Relaxed crystal structures

ThAgSn2 (I4/mmm), relaxed in r2SCAN+rVV10:
{"group": "I4/mmm", "cell": {"a": 4.487, "c": 19.922}, "sites": [["Th", "4e", 0, 0, 0.1194], ["Ag", "4d", 0, 0.5, 0.25], ["Sn", "4c", 0, 0.5, 0], ["Sn", "4e", 0, 0, 0.3389]]}

Ca3Ag6Sn5 (Immm), relaxed in r2SCAN+rVV10:
{"group": "Immm", "cell": {"a": 4.639, "b": 10.148, "c": 13.542}, "sites": [["Ca", "2a", 0, 0, 0], ["Ca", "4i", 0, 0, 0.3041], ["Ag", "4h", 0, 0.1865, 0.5], ["Ag", "8l", 0, 0.2817, 0.1306], ["Sn", "2d", 0.5, 0, 0.5], ["Sn", "8l", 0, 0.3584, 0.335]]}

RuAgSn4 (I4/mcm), relaxed in r2SCAN+rVV10:
{"group": "I4/mcm", "cell": {"a": 6.66, "c": 11.411}, "sites": [["Ru", "4a", 0, 0, 0.25], ["Ag", "4c", 0, 0, 0], ["Sn", "16l", 0.1567, 0.6567, 0.1399]]}

BaAg2Sn2 (I4/mmm), relaxed in r2SCAN+rVV10:
{"group": "I4/mmm", "cell": {"a": 4.815, "c": 11.438}, "sites": [["Ba", "2a", 0, 0, 0], ["Ag", "4d", 0, 0.5, 0.25], ["Sn", "4e", 0, 0, 0.3747]]}

Sr3Ag6Sn5 (Immm), relaxed in r2SCAN+rVV10:
{"group": "Immm", "cell": {"a": 4.75, "b": 10.099, "c": 14.064}, "sites": [["Sr", "2a", 0, 0, 0], ["Sr", "4i", 0, 0, 0.3061], ["Ag", "4h", 0, 0.1952, 0.5], ["Ag", "8l", 0, 0.2808, 0.1317], ["Sn", "2d", 0.5, 0, 0.5], ["Sn", "8l", 0, 0.3573, 0.3354]]}

BaAg2Sn2 (C2/m), no spin, relaxed in r2SCAN+rVV10:
{"group": "I2/m", "cell": {"a": 4.821, "b": 4.812, "c": 11.43, "beta": 90.66}, "sites": [["Ba", "2a", 0, 0, 0], ["Ag", "4i", 0.4811, 0, 0.2498], ["Sn", "4i", 0.987, 0, 0.3742]]}

RuAgSn4 (I422), relaxed in r2SCAN+rVV10:
{"group": "I422", "cell": {"a": 6.599, "c": 5.686}, "sites": [["Ru", "2a", 0, 0, 0], ["Ag", "2b", 0, 0, 0.5], ["Sn", "8j", 0.1586, 0.6586, 0.25]]}
